Relaxed structures: Ag(001) on N-ended Ta2N(−12−11) (ε-Fe2N structure)

The metal film is strained to fit the substrate, and the learned potential PET-MAD placed it. DFT then relaxed the substrate's upper half and the film's two nearest planes, with the rest of the film rigid.

The substrate's slab alone (24 N and 48 Ta atoms), relaxed in r2SCAN+rVV10:
72
Lattice="-5.7922 7.0747 0 -8.6411 -7.0747 0 0 0 26.8903" pbc="T T F"
N -8.851 -5.278 5.5
N -12.713 -0.562 5.501
N -5.496 -0.562 5.501
N -7.427 1.796 5.5
Ta -8.592 -3.21 5.649
Ta -10.634 -0.716 5.649
Ta -3.417 -0.716 5.649
Ta -7.167 3.865 5.649
Ta -12.475 1.602 5.676
Ta -5.259 1.602 5.676
Ta -5.735 -2.687 5.88
Ta -9.558 1.981 5.88
Ta -2.342 1.981 5.88
Ta -4.311 4.387 5.88
Ta -7.58 -0.298 5.95
Ta -0.363 -0.298 5.95
N -9.099 -1.541 6.813
N -1.882 -1.541 6.813
Ta -8.698 -5.167 7.843
Ta -10.605 -2.775 7.81
Ta -3.389 -2.775 7.81
Ta -12.574 -0.433 7.844
Ta -5.357 -0.433 7.844
Ta -7.274 1.908 7.843
N -5.528 -2.589 7.971
N -9.42 2.165 7.97
N -2.204 2.165 7.97
N -4.104 4.486 7.971
Ta -7.668 -2.338 8.197
Ta -9.597 0.018 8.198
Ta -2.381 0.018 8.198
Ta -11.54 2.368 8.208
Ta -4.323 2.368 8.208
Ta -6.243 4.736 8.197
N -7.217 -5.908 9.18
N -5.792 1.166 9.18
Ta -5.346 -2.418 10.13
Ta -9.217 2.31 10.13
Ta -2 2.31 10.13
Ta -3.922 4.657 10.13
Ta -7.249 -0.027 10.2
Ta -0.033 -0.027 10.2
N -7.47 -2.146 10.374
N -9.37 0.175 10.374
N -2.153 0.175 10.374
N -6.046 4.929 10.374
Ta -7.627 -4.297 10.512
Ta -9.603 -1.954 10.54
Ta -2.386 -1.954 10.54
Ta -11.509 0.445 10.512
Ta -4.293 0.445 10.512
Ta -6.203 2.778 10.512
N -11.124 -3.199 11.489
N -3.907 -3.199 11.489
Ta -5.411 -4.43 12.395
Ta -3.986 2.645 12.395
Ta -7.275 -2.021 12.537
Ta -9.209 0.342 12.537
Ta -1.992 0.342 12.537
Ta -5.85 5.054 12.537
Ta -9.568 -4.039 12.614
Ta -11.64 -1.508 12.614
Ta -4.424 -1.508 12.614
Ta -8.143 3.036 12.614
Ta -7.734 -6.333 12.798
N -7.48 -4.163 12.835
N -11.35 0.563 12.835
N -4.133 0.563 12.835
Ta -6.31 0.742 12.798
N -6.056 2.912 12.835
N -7.737 -0.426 13.645
N -0.52 -0.426 13.645

The strained film alone (48 Ag atoms), relaxed in r2SCAN+rVV10:
48
Lattice="-5.7922 7.0747 0 -8.6411 -7.0747 0 0 0 26.8903" pbc="T T F"
Ag -7.256 -5.425 15.995
Ag -5.096 -3.657 15.995
Ag -9.187 -3.067 15.995
Ag -2.936 -1.888 15.995
Ag -7.027 -1.298 15.995
Ag -11.118 -0.709 15.995
Ag -0.775 -0.119 15.995
Ag -4.866 0.47 15.995
Ag -8.957 1.06 15.995
Ag -2.706 2.239 15.995
Ag -6.797 2.828 15.995
Ag -4.637 4.597 15.995
Ag -9.301 -5.13 17.96
Ag -7.141 -3.361 17.96
Ag -11.232 -2.772 17.96
Ag -4.98 -1.593 17.96
Ag -9.071 -1.003 17.96
Ag -13.162 -0.414 17.96
Ag -2.82 0.176 17.96
Ag -6.911 0.766 17.96
Ag -11.002 1.355 17.96
Ag -4.751 2.534 17.96
Ag -8.842 3.124 17.96
Ag -6.682 4.892 17.96
Ag -7.253 -5.422 19.972
Ag -5.092 -3.654 19.972
Ag -9.183 -3.064 19.972
Ag -2.932 -1.885 19.972
Ag -7.023 -1.296 19.972
Ag -11.114 -0.706 19.972
Ag -0.772 -0.116 19.972
Ag -4.863 0.473 19.972
Ag -8.954 1.063 19.972
Ag -2.702 2.242 19.972
Ag -6.794 2.831 19.972
Ag -4.633 4.6 19.972
Ag -9.298 -5.128 22.009
Ag -7.138 -3.359 22.009
Ag -11.229 -2.769 22.009
Ag -4.978 -1.59 22.009
Ag -9.069 -1.001 22.009
Ag -13.16 -0.411 22.009
Ag -2.817 0.178 22.009
Ag -6.908 0.768 22.009
Ag -10.999 1.357 22.009
Ag -4.748 2.537 22.009
Ag -8.839 3.126 22.009
Ag -6.679 4.895 22.009
